Relaxed surfaces of P (C2/m)

Miller indices refer to the conventional cell with roughly a = 9.7 Å, b = 8.6 Å, c = 5.6 Å, beta = 90.2°. A slab's termination, or an adsorbate's site, needn't be the most stable one. Unless it was free, the lattice is the bulk crystal's, which may come from another functional.

A (001) slab (P24), relaxed in r2SCAN+rVV10:
24
Lattice="6.1981 0 0 -0.687 6.1599 0 0 0 27.2584" pbc="T T F"
P 1.032 3.15 6.706
P 2.495 4.785 6.706
P 0.345 5.237 6.717
P 4.261 1.733 7.787
P 1.296 4.386 8.494
P 5.198 0.895 9.582
P 3.05 1.347 9.575
P 4.51 2.98 9.575
P 1.06 3.126 12.24
P 2.521 4.76 12.24
P 0.373 5.212 12.229
P 4.284 1.712 13.231
P 1.307 4.376 14.027
P 5.219 0.876 15.029
P 3.07 1.329 15.018
P 4.531 2.962 15.018
P 1.081 3.108 17.683
P 2.542 4.741 17.683
P 0.393 5.193 17.677
P 4.296 1.702 18.764
P 1.33 4.355 19.471
P 5.247 0.851 20.541
P 3.096 1.303 20.553
P 4.559 2.939 20.553

A (110) slab (P24), relaxed in r2SCAN+rVV10:
24
Lattice="5.4214 0 0 0.0229 6.198 0 0 0 30.2863" pbc="T T F"
P 4.046 0.207 6.798
P 4.042 2.39 7.043
P 0.43 1.235 7.505
P 4.088 1.087 8.801
P 1.407 4.449 9.029
P 5.028 4.23 10.267
P 1.388 3.018 10.688
P 1.403 5.172 11.103
P 4.049 1.021 12.973
P 4.07 3.172 13.414
P 0.428 1.949 13.812
P 4.054 1.719 15.054
P 1.413 5.166 15.232
P 5.039 4.936 16.474
P 1.397 3.713 16.873
P 1.418 5.864 17.314
P 4.064 1.713 19.184
P 4.08 3.867 19.598
P 0.439 2.655 20.019
P 4.06 2.436 21.257
P 1.379 5.798 21.486
P 5.037 5.65 22.782
P 1.425 4.495 23.243
P 1.398 0.48 23.488

A (241) slab (P56), relaxed in r2SCAN+rVV10:
56
Lattice="8.2195 0 0 1.9599 14.1444 0 0 0 26.339" pbc="T T F"
P 3.898 8.703 6.657
P 5.969 9.416 6.777
P 5.532 7.28 7.013
P 4.193 12.873 6.967
P 8.566 5.013 8.411
P 2.376 5.832 8.573
P 4.948 8.692 8.576
P 3.151 11.886 8.625
P 8.847 9.087 8.725
P 2.046 3.674 8.789
P 5.268 12.411 8.82
P 3.746 13.987 8.809
P 5.013 1.449 10.19
P 1.361 5.047 10.349
P 7.094 2.118 10.406
P 8.299 10.338 10.445
P 5.275 5.36 10.5
P 7.855 8.191 10.464
P 1.713 8.883 10.616
P 8.558 14.138 10.636
P 3.364 11.989 12.133
P 5.969 1.436 12.159
P 4.737 6.701 12.154
P 1.727 1.737 12.275
P 4.253 4.565 12.272
P 5.446 12.657 12.327
P 6.341 5.225 12.409
P 4.97 10.517 12.406
P 1.145 3.052 13.933
P 7.994 8.344 13.93
P 0.67 0.912 14.012
P 1.863 9.004 14.067
P 4.388 11.831 14.064
P 2.752 1.58 14.206
P 1.379 6.868 14.185
P 8.366 12.132 14.18
P 4.403 4.686 15.723
P 7.737 13.575 15.703
P 9.061 8.208 15.839
P 6.036 3.231 15.894
P 6.48 5.377 15.875
P 7.241 11.451 15.933
P 4.754 8.522 15.99
P 9.322 12.119 16.149
P 0.848 1.158 17.519
P 4.069 9.895 17.55
P 4.329 13.726 17.53
P 5.488 4.482 17.614
P 2.964 1.683 17.714
P 1.168 4.876 17.763
P 3.739 7.737 17.766
P 5.769 8.556 17.928
P 8.803 6.289 19.326
P 1.922 0.696 19.372
P 8.366 4.153 19.562
P 2.217 4.866 19.682

A (010) slab (P24), relaxed in r2SCAN+rVV10:
24
Lattice="5.4214 0 0 0.0457 9.2383 0 0 0 24.0968" pbc="T T F"
P 1.401 1.488 6.754
P 4.066 7.75 6.754
P 5.011 2.048 7.862
P 0.456 7.19 7.862
P 1.395 3.284 8.021
P 4.072 5.955 8.021
P 1.35 1.294 8.932
P 4.118 7.944 8.932
P 4.06 3.258 10.953
P 1.407 5.98 10.953
P 4.045 1.355 12.048
P 0.426 2.605 12.048
P 5.041 6.633 12.048
P 1.423 7.883 12.048
P 4.06 3.258 13.144
P 1.407 5.98 13.144
P 1.35 1.294 15.165
P 4.118 7.944 15.165
P 1.395 3.284 16.076
P 4.072 5.955 16.076
P 5.011 2.048 16.235
P 0.456 7.19 16.235
P 1.401 1.488 17.343
P 4.066 7.75 17.343

A (021) slab (P32), relaxed in r2SCAN+rVV10:
32
Lattice="8.2195 0 0 3.0578 7.6619 0 0 0 26.9141" pbc="T T F"
P 5.268 5.334 6.75
P 4.879 7.229 7.795
P 7.107 2.279 8.251
P 5.01 1.639 8.357
P 6.364 5.826 8.583
P 4.232 5.334 8.683
P 6.569 0.482 9.386
P 5.995 2.459 10.13
P 1.749 2.847 10.067
P 9.41 4.743 11.024
P 6.521 7.594 11.582
P 4.432 6.948 11.774
P 2.785 3.502 11.883
P 8.914 2.84 11.99
P 6.044 5.738 12.646
P 6.354 0.355 13.382
P 2.461 0.013 13.532
P 5.828 2.293 14.268
P 2.958 5.191 14.924
P 9.087 4.528 15.032
P 7.44 1.082 15.14
P 5.352 0.436 15.332
P 2.462 3.288 15.891
P 10.123 5.184 16.847
P 5.877 5.571 16.784
P 5.303 7.548 17.528
P 7.64 2.697 18.232
P 5.508 2.205 18.331
P 6.863 6.392 18.557
P 4.765 5.751 18.663
P 6.993 0.801 19.119
P 6.604 2.697 20.164

A (111) slab (P24), relaxed in r2SCAN+rVV10:
24
Lattice="6.1981 0 0 -0.707 8.2192 0 0 0 24.1381" pbc="T T F"
P 3.585 6.171 6.71
P 0.336 8.069 6.976
P 4.535 4.357 7.501
P 2.363 4.633 7.69
P 2.553 0.898 8.174
P 0.421 1.296 8.509
P 3.735 5.863 8.873
P 0.575 7.59 9.101
P 3.595 2.649 10.946
P 0.372 4.367 11.029
P 4.52 0.813 11.708
P 2.365 1.147 11.971
P 1.812 5.564 12.167
P -0.343 5.898 12.43
P 3.805 2.344 13.109
P 0.582 4.062 13.192
P 2.895 7.34 15.037
P 0.442 0.848 15.265
P 3.757 5.415 15.629
P 1.624 5.813 15.964
P 1.814 2.078 16.448
P 5.84 2.354 16.637
P 3.134 6.862 17.162
P 0.592 0.54 17.429

A (221) slab (P40), relaxed in r2SCAN+rVV10:
40
Lattice="6.1981 0 0 -0.727 12.488 0 0 0 27.055" pbc="T T F"
P 3.585 8.909 6.69
P 4.624 6.994 6.944
P 2.443 7.101 7.182
P 0.34 10.661 7.568
P 3.758 8.004 8.679
P 1.846 11.296 9.033
P 3.612 4.265 9.366
P 0.601 9.537 9.431
P -0.288 11.538 9.482
P 4.55 2.291 9.569
P 2.375 2.501 9.794
P 0.379 5.823 10.216
P 3.72 3.295 11.328
P 1.819 6.593 11.675
P -0.333 6.846 12.023
P 0.575 4.856 12.176
P 2.871 12.048 12.234
P 3.804 10.068 12.364
P 1.648 10.289 12.712
P 0.372 1.165 12.873
P 3.078 11.059 14.182
P 1.803 1.936 14.343
P 5.844 2.156 14.691
P 0.58 0.177 14.821
P 2.875 7.368 14.879
P 3.784 5.379 15.032
P 1.631 5.631 15.38
P -0.27 8.929 15.727
P 3.072 6.401 16.839
P 1.076 9.723 17.261
P 5.098 9.934 17.486
P 3.739 0.686 17.573
P 2.85 2.688 17.624
P -0.161 7.96 17.688
P 1.604 0.928 18.022
P 5.891 4.22 18.376
P 3.11 1.564 19.487
P 1.007 5.123 19.873
P 5.025 5.23 20.111
P -0.134 3.315 20.364

A (11-1) slab (P24), relaxed in r2SCAN+rVV10:
24
Lattice="6.1981 0 0 0.667 8.1924 0 0 0 24.7213" pbc="T T F"
P 1.84 4.576 6.75
P 1.443 6.676 7.257
P 5.149 1.929 7.842
P 2.998 1.575 8.135
P 3.205 5.663 8.08
P 1.204 5.112 8.774
P 4.465 0.475 9.335
P 4.161 2.62 9.671
P 1.926 8.165 10.955
P 0.974 2.097 11.435
P 5.124 5.554 11.868
P 2.986 5.186 12.196
P 2.465 0.918 12.525
P 0.327 0.55 12.854
P 4.477 4.008 13.287
P 4.193 6.131 13.766
P 1.29 3.484 15.05
P 0.986 5.63 15.387
P 4.248 0.992 15.947
P 2.246 0.441 16.642
P 2.453 4.529 16.587
P 6.501 4.175 16.879
P 4.675 7.621 17.465
P 3.611 1.529 17.971

A (201) slab (P32), relaxed in r2SCAN+rVV10:
32
Lattice="8.2654 0 0 -4.1327 7.1398 0 0 0 27.7277" pbc="T T F"
P 4.133 4.909 6.657
P 4.133 2.745 7.034
P 3.039 4.091 8.372
P 5.226 4.091 8.372
P 1.098 0.78 8.711
P 7.168 0.78 8.711
P 0 2.013 10.158
P 4.133 0.906 10.345
P 4.133 6.971 10.354
P 0 5.859 10.516
P -1.096 7.074 11.978
P 1.096 7.074 11.978
P 3.037 3.815 12.226
P 5.229 3.815 12.226
P 4.133 5.044 13.678
P 4.133 2.861 13.871
P 0 3.901 13.856
P 0 1.717 14.049
P -1.096 2.947 15.501
P 1.096 2.947 15.501
P -1.096 6.827 15.749
P 1.096 6.827 15.749
P 4.133 0.902 17.211
P 0 5.856 17.383
P 4.133 6.93 17.374
P 4.133 4.748 17.569
P -3.035 5.982 19.016
P 3.035 5.982 19.016
P -1.094 2.67 19.355
P 1.094 2.67 19.355
P 0 4.016 20.694
P 0 1.853 21.07

A (100) slab (P24), relaxed in r2SCAN+rVV10:
24
Lattice="5.4214 0 0 0 8.2654 0 0 0 24.8145" pbc="T T F"
P 1.365 3.036 6.681
P 1.365 5.23 6.681
P 4.024 0 6.889
P 4.972 4.133 7.251
P 0.41 0 8.13
P 1.296 4.133 8.575
P 4.047 1.096 8.787
P 4.047 7.169 8.787
P 4.003 4.133 11.435
P 1.379 1.096 11.477
P 1.379 7.17 11.477
P 5.014 0 12.132
P 0.385 4.133 12.682
P 4.02 3.037 13.338
P 4.02 5.229 13.338
P 1.395 0 13.379
P 1.352 3.037 16.028
P 1.352 5.229 16.028
P 4.102 0 16.239
P 4.988 4.133 16.685
P 0.427 0 17.564
P 1.375 4.133 17.926
P 4.033 1.097 18.134
P 4.033 7.168 18.134

A (310) slab (P32), relaxed in r2SCAN+rVV10:
32
Lattice="5.4214 0 0 0.0229 13.2306 0 0 0 25.4918" pbc="T T F"
P 4.052 10.575 6.832
P 1.379 7.698 7.641
P 0.444 11.078 7.96
P 4.068 12.323 8.16
P 1.366 5.637 8.393
P 4.984 6.878 8.565
P 4.098 10.304 9.002
P 4.021 2.84 9.664
P 1.321 7.317 9.797
P 0.412 3.293 10.813
P 1.413 13.191 10.842
P 4.046 4.547 11.042
P 1.382 11.12 11.556
P 4.057 2.501 11.829
P 5.032 12.392 11.809
P 4.03 8.202 12.494
P 1.414 12.774 12.998
P 1.365 5.244 13.663
P 0.412 8.584 13.682
P 4.062 9.856 13.936
P 1.375 3.199 14.45
P 4.031 7.785 14.649
P 5.009 4.453 14.679
P 4.1 0.428 15.695
P 1.401 4.905 15.828
P 1.346 10.672 16.489
P 0.437 0.867 16.927
P 4.056 2.108 17.099
P 1.376 8.653 17.332
P 5.001 9.898 17.532
P 4.043 0.047 17.851
P 1.393 10.401 18.66

A (22-1) slab (P40), relaxed in r2SCAN+rVV10:
40
Lattice="6.1981 0 0 0.647 12.4527 0 0 0 26.8255" pbc="T T F"
P 5.914 6.154 6.839
P 3.737 5.942 7.067
P 1.483 2.689 7.439
P 1.857 0.528 7.573
P 4.835 7.4 8.284
P 3.234 1.944 8.526
P 5.082 5.255 8.653
P 1.229 1.643 9.349
P 5.823 10.832 9.469
P 3.673 10.617 9.86
P 1.654 7.401 10.14
P 1.938 5.234 10.345
P 4.872 12.02 11.046
P 5.131 9.854 11.305
P 3.126 6.62 11.563
P 0.983 6.369 11.959
P 5.129 3.069 12.138
P 2.989 2.841 12.572
P 1.661 12.088 12.856
P 1.925 9.918 13.06
P 4.213 4.217 13.766
P 4.478 2.047 13.97
P 3.149 11.293 14.254
P 1.009 11.066 14.687
P 5.156 7.765 14.867
P 3.012 7.515 15.263
P 1.007 4.281 15.52
P 1.266 2.115 15.779
P 4.2 8.901 16.48
P 4.484 6.734 16.685
P 2.465 3.518 16.965
P 0.315 3.303 17.357
P 4.262 0.039 17.477
P 1.056 8.88 18.173
P 2.904 12.191 18.299
P 1.303 6.735 18.542
P 3.634 1.154 19.253
P 4.655 11.446 19.386
P 2.401 8.193 19.759
P 6.422 7.981 19.987
